Relaxed structures from a DFT study of a Si vacancy near the interface of SiO2 on Si(001) under 1.5% biaxial tension

They can include metastable forms and reference structures, such as a clean host or a free molecule. Learned potentials proposed many of the starting structures, and made any amorphous part.

A periodic cell (H6O69Si132, charge +1, net moment 1 μB), relaxed in r2SCAN:
207
Lattice="11.0519 0 0 0 11.0519 0 0.5807 0.1501 29.684" pbc="T T T"
O 2.859 8.332 0.175
O 8.453 2.76 0.271
Si 1.699 7.229 0.612
Si 3.985 9.464 0.632
Si 1.318 1.3 0.712
Si 4.47 4.195 0.65
Si 9.308 9.273 0.737
Si 7.363 1.617 0.771
Si 7.595 7.525 0.768
Si 9.573 3.834 0.852
Si 2.879 5.524 1.856
Si 5.675 8.352 1.924
Si 2.874 0.039 1.971
Si 8.456 5.62 1.96
Si 0.108 8.349 1.965
Si 5.772 2.836 2.053
Si 8.436 11.042 2.082
Si 0.058 2.663 2.163
Si 4.301 1.422 3.299
Si 1.516 4.163 3.296
Si 4.304 6.891 3.253
Si 1.487 9.728 3.341
Si 7.089 4.253 3.386
Si 9.871 6.908 3.351
Si 6.963 9.73 3.371
Si 9.786 1.321 3.51
Si 2.909 8.293 4.625
Si 5.637 0.057 4.719
Si 2.909 2.796 4.654
Si 0.172 5.537 4.706
Si 5.655 5.574 4.702
Si 8.415 8.31 4.651
Si 8.434 2.829 4.753
Si 0.151 11.033 4.785
Si 1.531 1.42 6.035
Si 4.278 4.175 6.023
Si 1.542 6.924 6.031
Si 7.056 6.951 6.041
Si 4.265 9.697 6.017
Si 7.018 1.438 6.053
Si 9.838 4.207 6.097
Si 9.788 9.65 6.057
Si 0.148 2.783 7.402
Si 5.662 2.813 7.39
Si 2.91 5.552 7.389
Si 5.664 8.3 7.4
Si 11.184 8.299 7.401
Si 2.897 11.07 7.366
Si 8.449 11.087 7.387
Si 8.429 5.622 7.458
Si 4.258 1.424 8.68
Si 1.531 4.158 8.723
Si 7.057 4.172 8.739
Si 1.524 9.688 8.706
Si 6.928 9.839 8.654
Si 9.818 1.404 8.754
Si 4.284 6.923 8.756
Si 9.844 6.992 8.831
Si 5.601 0.068 10.099
Si 2.899 2.759 10.09
Si 8.415 2.777 10.091
Si 5.661 5.513 10.08
Si 11.191 5.517 10.102
Si 2.878 8.307 10.075
Si 11.182 11.019 10.061
Si 9.746 9.505 11.171
Si 1.534 1.348 11.401
Si 6.993 1.419 11.434
Si 4.302 4.121 11.425
Si 9.818 4.135 11.444
Si 7.018 6.844 11.431
Si 1.547 6.861 11.418
Si 4.236 9.715 11.421
Si 11.088 8.178 12.648
Si 8.335 10.895 12.557
Si 11.219 2.714 12.721
Si 5.665 8.324 12.666
Si 2.958 5.504 12.763
Si 8.438 5.519 12.794
Si 2.875 11.068 12.831
Si 5.644 2.796 12.86
Si 9.741 1.241 13.836
Si 4.344 6.961 14.049
Si 1.418 9.548 13.963
Si 1.577 4.094 14.072
Si 6.999 9.64 14.07
Si 4.263 1.415 14.242
Si 7.062 4.193 14.204
Si 9.801 6.877 14.177
Si 11.025 10.881 15.214
Si 8.511 2.639 15.299
Si 2.833 8.252 15.34
Si 11.255 5.433 15.423
Si 5.833 5.819 15.498
Si 8.376 8.303 15.463
Si 5.674 11.035 15.489
Si 3.082 3.011 15.598
O 1.036 0.882 15.89
Si 10.251 3.636 16.564
Si 7.383 1.139 16.726
Si 4.254 4.691 16.708
Si 1.794 6.621 16.726
Si 4.074 9.725 16.673
Si 9.515 9.888 16.724
Si 0.82 2.004 17.042
O 2.336 2.608 17.052
Si 7.011 7.223 17.059
O 3.03 5.667 17.249
O 8.461 11.053 17.245
H 3.18 10.674 17.395
H 9.777 4.001 17.914
O 6.861 2.057 17.972
O 5.076 4.05 17.96
O 1.034 7.282 18.006
O 10.117 9.095 18.026
Si 5.473 8.645 18.174
O 11.381 1.204 18.356
Si 6.406 3.454 18.664
O 7.634 4.53 18.667
O 9.665 6.53 18.732
Si 10.733 7.768 18.75
Si 8.089 6.091 18.92
O 6.068 9.95 18.996
O 4.892 7.616 19.32
Si 11.134 1.203 19.954
O 5.965 3.124 20.165
O 11.156 8.232 20.24
O 9.538 1.15 20.298
O 0.767 2.555 20.491
O 7.827 6.365 20.51
Si 5.794 10.518 20.502
O 0.724 10.875 20.538
O 4.835 0.764 20.57
O 3.37 2.91 20.784
Si 4.683 7.768 20.931
Si 4.848 2.325 21.017
O 1.744 4.969 21.116
O 7.222 10.972 21.085
O 3.155 7.332 21.247
Si 11.107 9.545 21.195
Si 1.903 3.344 21.33
O 5.053 9.31 21.311
Si 8.762 0.231 21.403
O 9.543 9.867 21.492
O 5.646 6.792 21.781
Si 2.433 6.114 22.042
Si 7.128 6.179 21.971
O 7.073 4.619 22.434
O 5.342 2.535 22.545
O 0.821 9.225 22.573
O 8.842 1.007 22.807
O 1.646 2.89 22.856
O 3.582 5.312 22.854
O 1.395 6.727 23.117
O 7.872 7.03 23.135
Si 6.312 3.531 23.383
H 2.088 3.349 23.578
Si 0.712 8.072 23.703
O 10.226 7.751 24.007
O 7.323 2.595 24.234
Si 8.227 1.246 24.271
O 5.412 4.378 24.432
Si 4.023 5.193 24.393
Si 8.76 7.307 24.463
O 7.359 10.971 24.689
O 4.197 6.661 25.038
O 2.811 4.331 25.059
O 1.415 8.571 25.06
O 9.488 1.507 25.259
O 8.865 5.911 25.302
O 8.153 8.516 25.383
O 5.624 8.915 25.455
H 2.876 10.61 25.453
Si 7.053 9.688 25.651
O 0.822 2.76 25.886
Si 4.704 7.747 26.132
Si 2.235 9.475 26.126
Si 2.103 3.641 26.338
Si 10.379 2.284 26.357
O 9.58 3.663 26.729
Si 9.15 5.238 26.747
O 3.399 8.496 26.754
O 3.224 2.704 27.035
O 5.45 4.187 27.146
O 5.565 6.885 27.227
O 7.042 10.337 27.151
O 1.68 4.838 27.331
O 1.214 10.076 27.251
O 10.368 6.086 27.445
O 10.623 1.184 27.544
O 5.46 1.471 27.47
O 7.773 5.38 27.589
Si 4.679 2.87 27.717
Si 6.178 5.492 27.805
Si 6.259 0.248 28.193
Si 11.287 10.915 28.236
Si 0.623 5.597 28.279
O 10.161 9.904 28.853
O 1.434 6.807 28.998
H 7.891 7.429 29.019
O 5.205 10.365 29.007
O 7.333 0.958 29.175
O 4.503 3.182 29.305
O 11.126 4.517 29.345
H 2.445 2.384 29.409
O 5.89 5.428 29.412
O 1.042 0.329 29.561

A periodic cell (H6O69Si132, charge +2), relaxed in r2SCAN:
207
Lattice="11.0519 0 0 0 11.0519 0 0.5807 0.1501 29.684" pbc="T T T"
O 2.861 8.327 0.172
O 8.456 2.755 0.266
Si 4.471 4.191 0.636
Si 1.7 7.224 0.598
Si 3.986 9.46 0.62
Si 1.317 1.292 0.7
Si 9.306 9.264 0.721
Si 7.364 1.613 0.758
Si 9.578 3.828 0.839
Si 7.594 7.515 0.756
Si 2.88 5.519 1.842
Si 8.457 5.612 1.948
Si 5.676 8.346 1.912
Si 2.874 0.034 1.961
Si 5.772 2.83 2.041
Si 0.108 8.343 1.952
Si 8.434 11.033 2.068
Si 0.061 2.657 2.153
Si 4.303 6.884 3.238
Si 4.301 1.418 3.287
Si 1.519 4.156 3.281
Si 9.871 6.903 3.337
Si 1.487 9.722 3.329
Si 7.09 4.245 3.372
Si 6.961 9.725 3.359
Si 9.788 1.306 3.491
Si 2.909 2.791 4.643
Si 2.912 8.289 4.612
Si 8.414 8.304 4.635
Si 5.634 0.051 4.709
Si 8.432 2.809 4.732
Si 0.173 5.53 4.689
Si 5.654 5.568 4.685
Si 0.152 11.024 4.773
Si 1.533 1.41 6.023
Si 7.015 1.429 6.043
Si 4.28 4.17 6.01
Si 1.547 6.913 6.013
Si 7.052 6.947 6.02
Si 9.782 9.645 6.042
Si 4.264 9.691 6.01
Si 9.847 4.178 6.063
Si 0.153 2.773 7.393
Si 5.656 2.804 7.378
Si 2.914 5.548 7.378
Si 8.416 5.58 7.404
Si 5.673 8.302 7.39
Si 11.185 8.297 7.379
Si 2.893 11.062 7.361
Si 8.445 11.079 7.38
Si 4.26 1.415 8.671
Si 9.809 1.401 8.742
Si 1.543 4.145 8.709
Si 7.06 4.158 8.724
Si 4.282 6.934 8.74
Si 9.882 6.885 8.734
Si 1.515 9.678 8.703
Si 6.946 9.82 8.669
Si 5.672 5.528 10.049
Si 11.166 11.016 10.048
Si 5.609 0.069 10.088
Si 2.909 2.757 10.077
Si 8.414 2.776 10.089
Si 11.205 5.5 10.092
Si 2.879 8.309 10.071
Si 9.74 9.57 11.294
Si 1.529 1.351 11.395
Si 6.982 1.433 11.432
Si 4.306 4.133 11.426
Si 9.824 4.128 11.435
Si 1.543 6.869 11.409
Si 4.227 9.732 11.409
Si 6.96 6.804 11.541
Si 8.308 10.944 12.61
Si 11.225 2.721 12.722
Si 11.092 8.17 12.669
Si 5.665 8.383 12.683
Si 2.956 5.515 12.756
Si 8.481 5.525 12.813
Si 2.873 11.081 12.829
Si 5.642 2.809 12.861
Si 9.751 1.266 13.862
Si 4.358 6.95 14.05
Si 1.423 9.562 13.967
Si 1.581 4.101 14.073
Si 6.998 9.665 14.113
Si 4.258 1.427 14.245
Si 7.051 4.206 14.215
Si 9.812 6.891 14.212
Si 11.033 10.891 15.228
Si 8.519 2.67 15.315
Si 2.849 8.263 15.331
Si 11.265 5.434 15.435
Si 5.844 5.835 15.512
Si 8.378 8.316 15.487
Si 5.66 11.056 15.511
Si 3.084 3.022 15.604
O 1.048 0.897 15.886
Si 10.263 3.646 16.587
Si 7.377 1.161 16.736
Si 4.258 4.7 16.717
Si 1.801 6.631 16.727
Si 4.068 9.735 16.685
Si 9.521 9.908 16.741
Si 0.83 2.005 17.055
O 2.342 2.619 17.056
Si 7.018 7.233 17.079
O 3.036 5.68 17.25
O 8.466 11.079 17.235
H 3.149 10.667 17.399
H 9.791 4.019 17.934
O 6.866 2.077 17.978
O 5.088 4.068 17.961
O 1.037 7.318 17.985
O 10.114 9.114 18.041
Si 5.471 8.654 18.185
O 11.386 1.191 18.353
Si 6.413 3.472 18.679
O 7.645 4.543 18.666
O 9.677 6.545 18.727
Si 10.742 7.787 18.759
Si 8.105 6.099 18.937
O 6.061 9.966 18.989
O 4.892 7.621 19.319
Si 11.146 1.205 19.959
O 5.97 3.139 20.173
O 11.174 8.243 20.242
O 9.55 1.152 20.298
O 0.781 2.566 20.466
O 7.844 6.371 20.52
Si 5.801 10.527 20.506
O 0.742 10.881 20.544
O 4.848 0.775 20.573
O 3.378 2.918 20.78
Si 4.687 7.771 20.936
Si 4.853 2.334 21.026
O 1.751 4.978 21.107
O 7.238 10.965 21.071
O 3.159 7.338 21.247
Si 11.125 9.553 21.208
Si 1.908 3.353 21.323
O 5.061 9.315 21.306
Si 8.773 0.233 21.406
O 9.561 9.873 21.499
O 5.654 6.792 21.773
Si 2.438 6.117 22.043
Si 7.135 6.182 21.981
O 7.081 4.621 22.436
O 5.349 2.541 22.552
O 0.84 9.226 22.581
O 8.837 1.016 22.804
O 1.64 2.892 22.842
O 3.589 5.312 22.849
O 1.4 6.726 23.117
O 7.872 7.036 23.142
Si 6.32 3.537 23.391
H 2.075 3.344 23.573
Si 0.719 8.07 23.708
O 10.23 7.754 24
O 7.327 2.598 24.243
Si 8.227 1.246 24.273
O 5.419 4.388 24.434
Si 4.025 5.193 24.39
Si 8.767 7.31 24.466
O 7.361 10.969 24.684
O 2.815 4.322 25.049
O 4.189 6.661 25.037
O 1.418 8.563 25.069
O 9.489 1.5 25.26
O 8.875 5.911 25.299
O 8.163 8.516 25.388
O 5.631 8.909 25.445
H 2.873 10.61 25.447
Si 7.057 9.684 25.645
O 0.823 2.755 25.875
Si 4.707 7.747 26.126
Si 2.24 9.474 26.125
Si 2.103 3.637 26.327
Si 10.382 2.281 26.352
O 9.586 3.661 26.73
Si 9.151 5.234 26.742
O 3.408 8.502 26.756
O 3.219 2.7 27.033
O 5.445 4.184 27.142
O 7.041 10.332 27.147
O 5.566 6.883 27.222
O 1.676 4.837 27.316
O 1.222 10.073 27.255
O 10.629 1.184 27.545
O 5.459 1.469 27.462
O 10.362 6.084 27.452
O 7.772 5.373 27.582
Si 4.676 2.866 27.708
Si 6.178 5.489 27.795
Si 6.258 0.246 28.181
Si 11.287 10.911 28.229
Si 0.625 5.593 28.269
O 10.158 9.897 28.843
O 1.437 6.802 28.989
H 7.887 7.416 29.009
O 5.206 10.365 29.003
O 7.332 0.954 29.167
O 4.502 3.174 29.301
O 11.14 4.512 29.344
H 2.444 2.371 29.393
O 5.891 5.424 29.406
O 1.031 0.318 29.568

A periodic cell (H6O69Si132, charge -3, net moment 1 μB), relaxed in r2SCAN:
207
Lattice="11.0519 0 0 0 11.0519 0 0.5807 0.1501 29.684" pbc="T T T"
O 2.867 8.306 0.173
O 8.456 2.724 0.277
Si 4.486 4.17 0.704
Si 1.712 7.207 0.662
Si 3.993 9.435 0.677
Si 1.339 1.279 0.772
Si 7.366 1.588 0.818
Si 7.607 7.492 0.807
Si 9.319 9.238 0.774
Si 9.568 3.8 0.895
Si 2.893 5.499 1.891
Si 8.458 5.58 2.008
Si 0.119 8.322 2.009
Si 5.69 8.327 1.959
Si 2.884 11.053 2.024
Si 5.778 2.799 2.101
Si 8.431 10.995 2.11
Si 0.048 2.622 2.202
Si 1.526 4.124 3.32
Si 4.324 6.869 3.294
Si 4.322 1.371 3.368
Si 7.106 4.196 3.449
Si 9.868 6.884 3.396
Si 1.503 9.686 3.404
Si 6.968 9.696 3.436
Si 9.781 1.257 3.542
Si 2.914 2.761 4.685
Si 0.183 5.495 4.721
Si 5.68 5.558 4.743
Si 2.966 8.285 4.683
Si 8.42 8.276 4.723
Si 8.406 2.704 4.807
Si 0.132 10.975 4.838
Si 5.65 11.063 4.812
Si 4.294 4.144 6.045
Si 1.578 6.895 6.026
Si 1.535 1.372 6.06
Si 9.841 4.102 6.058
Si 7.017 6.959 6.124
Si 7.075 1.292 6.213
Si 4.356 9.605 6.158
Si 9.741 9.655 6.16
Si 8.443 5.511 7.347
Si 11.195 2.731 7.417
Si 5.651 2.754 7.397
Si 2.931 5.534 7.4
Si 0.15 8.245 7.353
Si 2.919 11.047 7.385
Si 5.888 8.441 7.659
Si 8.265 10.803 7.701
Si 9.758 1.33 8.692
Si 4.265 1.396 8.746
Si 1.516 4.152 8.705
Si 7.051 4.15 8.711
Si 9.798 6.904 8.698
Si 4.332 6.959 8.683
Si 1.502 9.665 8.698
Si 8.265 8.436 9.647
Si 5.742 11.001 9.828
Si 2.896 2.788 10.044
Si 11.177 5.52 10.026
Si 5.677 5.554 10.037
Si 2.914 8.322 10.039
Si 11.169 11.042 10.042
Si 8.403 2.745 10.058
Si 7.095 7.021 11.25
Si 9.672 9.609 11.213
Si 6.898 1.383 11.319
Si 1.512 6.907 11.349
Si 4.295 9.816 11.297
Si 1.528 1.378 11.366
Si 4.305 4.167 11.384
Si 9.792 4.159 11.383
Si 11.075 8.248 12.608
Si 5.652 8.377 12.574
Si 8.312 11.018 12.565
Si 11.203 2.758 12.676
Si 2.938 5.559 12.702
Si 8.409 5.595 12.695
Si 5.647 2.818 12.797
Si 2.893 11.088 12.766
Si 9.714 1.33 13.84
Si 1.411 9.601 13.921
Si 1.571 4.136 14.017
Si 4.333 7.036 13.977
Si 6.972 9.688 14.018
Si 7.048 4.256 14.122
Si 9.789 6.914 14.11
Si 4.253 1.454 14.189
Si 11.004 10.927 15.168
Si 8.486 2.731 15.285
Si 2.829 8.309 15.3
Si 11.249 5.482 15.368
Si 5.81 5.865 15.43
Si 8.36 8.344 15.41
Si 3.07 3.049 15.546
Si 5.662 11.08 15.455
O 1.016 0.88 15.926
Si 10.242 3.702 16.538
Si 4.24 4.737 16.641
Si 7.372 1.19 16.68
Si 1.792 6.666 16.66
Si 4.075 9.763 16.654
Si 9.488 9.932 16.666
Si 0.803 2.063 17.003
O 2.32 2.659 17.022
Si 6.993 7.26 17.007
O 3.02 5.71 17.223
O 8.449 11.104 17.229
H 3.196 10.679 17.441
O 5.058 4.099 17.924
H 9.839 4.071 17.916
O 6.843 2.081 17.969
O 1.021 7.314 17.967
O 10.096 9.146 18.001
Si 5.476 8.667 18.132
O 11.385 1.309 18.371
Si 6.381 3.491 18.612
O 7.616 4.561 18.669
O 9.644 6.575 18.723
Si 10.717 7.809 18.683
Si 8.061 6.135 18.87
O 6.086 9.952 19.01
O 4.897 7.648 19.319
Si 11.112 1.245 19.942
O 5.927 3.168 20.129
O 11.151 8.259 20.193
O 9.516 1.177 20.302
O 7.823 6.384 20.494
Si 5.788 10.531 20.487
O 0.699 10.908 20.523
O 4.828 0.78 20.557
O 0.724 2.572 20.573
O 3.346 2.908 20.793
Si 4.693 7.791 20.915
Si 4.841 2.346 20.981
O 1.743 4.98 21.139
Si 11.089 9.56 21.146
O 7.2 10.999 21.114
O 3.168 7.343 21.257
O 5.043 9.335 21.321
Si 8.749 0.241 21.393
Si 1.892 3.355 21.358
O 9.525 9.873 21.463
O 5.651 6.82 21.788
Si 7.134 6.196 21.947
Si 2.441 6.131 22.047
O 7.071 4.635 22.427
O 5.344 2.549 22.514
O 0.804 9.24 22.532
O 8.854 0.991 22.814
O 1.67 2.918 22.896
O 3.578 5.323 22.872
O 1.395 6.752 23.112
O 7.885 7.026 23.131
Si 6.312 3.536 23.36
H 2.109 3.39 23.611
Si 0.711 8.105 23.678
O 10.227 7.782 23.999
O 7.321 2.589 24.206
Si 8.229 1.242 24.273
O 5.409 4.366 24.421
Si 4.025 5.188 24.409
Si 8.768 7.312 24.462
O 7.359 10.969 24.697
O 4.21 6.656 25.045
O 1.431 8.619 25.018
O 2.812 4.331 25.077
O 9.49 1.517 25.252
O 8.902 5.921 25.298
O 8.152 8.518 25.378
O 5.627 8.905 25.474
H 2.908 10.616 25.482
Si 7.052 9.689 25.675
O 0.829 2.751 25.899
Si 2.236 9.485 26.133
Si 4.707 7.735 26.157
Si 10.382 2.276 26.374
Si 2.108 3.634 26.368
O 9.582 3.662 26.711
O 3.385 8.48 26.744
Si 9.165 5.241 26.756
O 3.238 2.695 27.035
O 5.456 4.171 27.14
O 5.557 6.864 27.24
O 1.195 10.075 27.226
O 7.042 10.337 27.161
O 1.675 4.83 27.344
O 10.386 6.076 27.448
O 10.611 1.16 27.534
O 5.458 1.449 27.473
O 7.768 5.378 27.552
Si 4.691 2.854 27.743
Si 6.179 5.469 27.832
Si 6.254 0.233 28.235
Si 0.623 5.578 28.327
Si 11.289 10.903 28.264
O 10.179 9.888 28.869
O 1.442 6.782 29.022
H 7.904 7.406 29.05
O 5.202 10.334 29.013
O 7.337 0.955 29.18
O 4.523 3.175 29.312
O 11.096 4.475 29.336
O 5.912 5.388 29.423
O 1.093 0.341 29.525
H 2.475 2.378 29.482

A periodic cell (H6O69Si132), relaxed in r2SCAN:
207
Lattice="11.0519 0 0 0 11.0519 0 0.5807 0.1501 29.684" pbc="T T T"
O 2.822 8.288 0.208
O 8.405 2.73 0.318
Si 4.433 4.161 0.681
Si 1.66 7.187 0.654
Si 3.938 9.428 0.684
Si 1.237 1.26 0.785
Si 7.319 1.579 0.817
Si 9.246 9.213 0.768
Si 9.526 3.789 0.934
Si 7.54 7.441 0.855
Si 2.828 5.473 1.883
Si 0.044 8.3 1.993
Si 5.624 8.309 1.988
Si 2.781 11.035 2.024
Si 5.724 2.798 2.087
Si 8.414 5.549 2.095
Si 8.375 10.98 2.12
Si 11.018 2.584 2.266
Si 4.22 1.399 3.296
Si 1.451 4.122 3.326
Si 4.23 6.847 3.295
Si 9.832 6.898 3.441
Si 1.376 9.672 3.4
Si 6.916 9.692 3.443
Si 7.04 4.123 3.519
Si 9.693 1.212 3.616
Si 2.859 2.775 4.669
Si 5.611 5.55 4.733
Si 2.774 8.219 4.652
Si 5.499 11.06 4.7
Si 0.117 5.475 4.758
Si 8.396 8.316 4.776
Si 8.316 2.602 4.948
Si 11.119 10.955 4.918
Si 1.496 1.389 6.048
Si 4.236 4.161 6.031
Si 4.138 9.63 5.964
Si 9.769 4.106 6.105
Si 1.494 6.828 6.127
Si 7.01 6.933 6.072
Si 6.78 1.176 6.277
Si 9.828 9.522 6.319
Si 5.659 8.431 7.317
Si 0.158 2.779 7.405
Si 5.551 2.79 7.396
Si 8.385 5.534 7.423
Si 2.958 5.557 7.423
Si 2.855 11.047 7.362
Si 11.161 8.126 7.593
Si 6.783 10.427 8.074
Si 9.042 10.344 8.456
Si 4.122 1.495 8.705
Si 7.033 4.104 8.696
Si 1.515 4.202 8.727
Si 4.369 6.995 8.73
Si 1.528 9.677 8.751
Si 9.948 1.432 8.867
Si 9.594 6.846 8.995
Si 5.593 0.206 9.949
Si 5.785 5.585 10.024
Si 8.463 2.808 10.091
Si 2.92 2.909 10.095
Si 11.185 5.514 10.098
Si 2.952 8.336 10.066
Si 0.396 0.163 10.162
Si 9.82 9.768 10.961
Si 7.408 6.913 11.108
Si 4.396 9.743 11.323
Si 7 1.467 11.372
Si 4.396 4.23 11.379
Si 1.577 6.897 11.365
Si 1.76 1.464 11.492
Si 9.907 4.109 11.465
Si 5.907 8.333 12.455
Si 11.106 8.289 12.489
Si 8.407 11 12.475
Si 3.025 5.572 12.715
Si 8.534 5.558 12.72
Si 0.273 2.735 12.753
Si 5.7 2.861 12.812
Si 3.067 11.092 12.814
Si 9.806 1.283 13.814
Si 4.498 7.033 13.902
Si 1.492 9.603 13.85
Si 7.107 9.674 13.964
Si 1.672 4.156 14.053
Si 7.141 4.253 14.133
Si 9.882 6.958 14.08
Si 4.374 1.466 14.235
Si 2.938 8.295 15.204
Si 11.108 10.908 15.16
Si 8.584 2.708 15.253
Si 11.333 5.517 15.352
Si 5.904 5.869 15.422
Si 8.448 8.347 15.403
Si 5.796 11.06 15.423
Si 3.154 3.048 15.582
O 1.088 0.916 15.874
Si 10.328 3.716 16.501
Si 4.329 4.748 16.646
Si 1.88 6.687 16.64
Si 4.162 9.755 16.573
Si 7.476 1.186 16.673
Si 9.591 9.924 16.666
Si 0.87 2.058 17.004
O 2.393 2.645 17.032
Si 7.084 7.253 17.011
O 3.107 5.731 17.189
O 8.57 11.117 17.201
H 3.271 10.708 17.297
O 6.921 2.092 17.922
O 5.166 4.128 17.906
H 9.867 4.087 17.855
O 1.109 7.352 17.923
O 10.17 9.132 17.986
Si 5.518 8.66 18.109
O 11.402 1.28 18.329
Si 6.473 3.491 18.613
O 7.714 4.553 18.653
O 9.738 6.569 18.713
Si 10.808 7.808 18.688
Si 8.16 6.121 18.892
O 6.099 9.969 18.944
O 4.918 7.647 19.27
Si 11.152 1.252 19.924
O 5.999 3.146 20.106
O 11.24 8.268 20.182
O 9.56 1.201 20.296
Si 5.811 10.545 20.439
O 4.848 0.789 20.502
O 0.788 2.595 20.482
O 7.887 6.375 20.493
O 0.741 10.918 20.504
O 3.397 2.951 20.721
Si 4.872 2.352 20.947
Si 4.718 7.791 20.88
O 7.232 11.014 21.031
O 1.77 4.999 21.111
Si 11.127 9.574 21.137
O 3.197 7.346 21.228
Si 1.94 3.373 21.304
O 5.078 9.338 21.26
Si 8.775 0.242 21.36
O 9.549 9.871 21.387
O 5.687 6.819 21.732
Si 7.162 6.193 21.943
Si 2.455 6.148 22.034
O 7.072 4.637 22.421
O 5.349 2.551 22.483
O 0.79 9.264 22.547
O 8.844 0.943 22.806
O 1.713 2.893 22.827
O 3.576 5.335 22.876
O 1.401 6.779 23.082
O 7.898 7.025 23.129
Si 6.306 3.534 23.349
H 2.128 3.359 23.56
Si 0.708 8.114 23.68
O 10.232 7.772 24.026
O 7.316 2.577 24.183
Si 8.207 1.22 24.255
O 5.395 4.348 24.417
Si 4.01 5.174 24.413
Si 8.765 7.311 24.472
O 7.325 10.963 24.706
O 1.433 8.623 25.021
O 2.795 4.317 25.087
O 4.187 6.636 25.068
O 9.461 1.493 25.245
O 8.877 5.92 25.319
O 8.133 8.514 25.384
O 5.6 8.892 25.479
H 2.87 10.642 25.552
Si 7.024 9.677 25.671
O 0.793 2.727 25.885
Si 4.678 7.728 26.162
Si 2.211 9.479 26.157
Si 10.347 2.255 26.358
Si 2.067 3.613 26.356
O 9.554 3.64 26.726
Si 9.12 5.216 26.763
O 3.364 8.476 26.769
O 3.18 2.67 27.057
O 5.392 4.16 27.157
O 6.998 10.317 27.174
O 5.528 6.864 27.26
O 1.151 10.029 27.269
O 1.612 4.786 27.362
O 10.57 1.142 27.535
O 5.415 1.438 27.499
O 10.322 6.043 27.506
O 7.722 5.341 27.567
Si 4.634 2.838 27.745
Si 6.133 5.458 27.824
Si 6.216 0.218 28.234
Si 0.577 5.546 28.341
Si 11.227 10.879 28.257
O 10.106 9.87 28.884
O 1.403 6.76 29.03
H 7.845 7.298 29.112
O 5.168 10.335 29.056
O 7.297 0.933 29.202
O 4.464 3.15 29.329
O 11.083 4.482 29.424
O 5.855 5.384 29.428
H 2.383 2.398 29.541
O 0.993 0.324 29.556
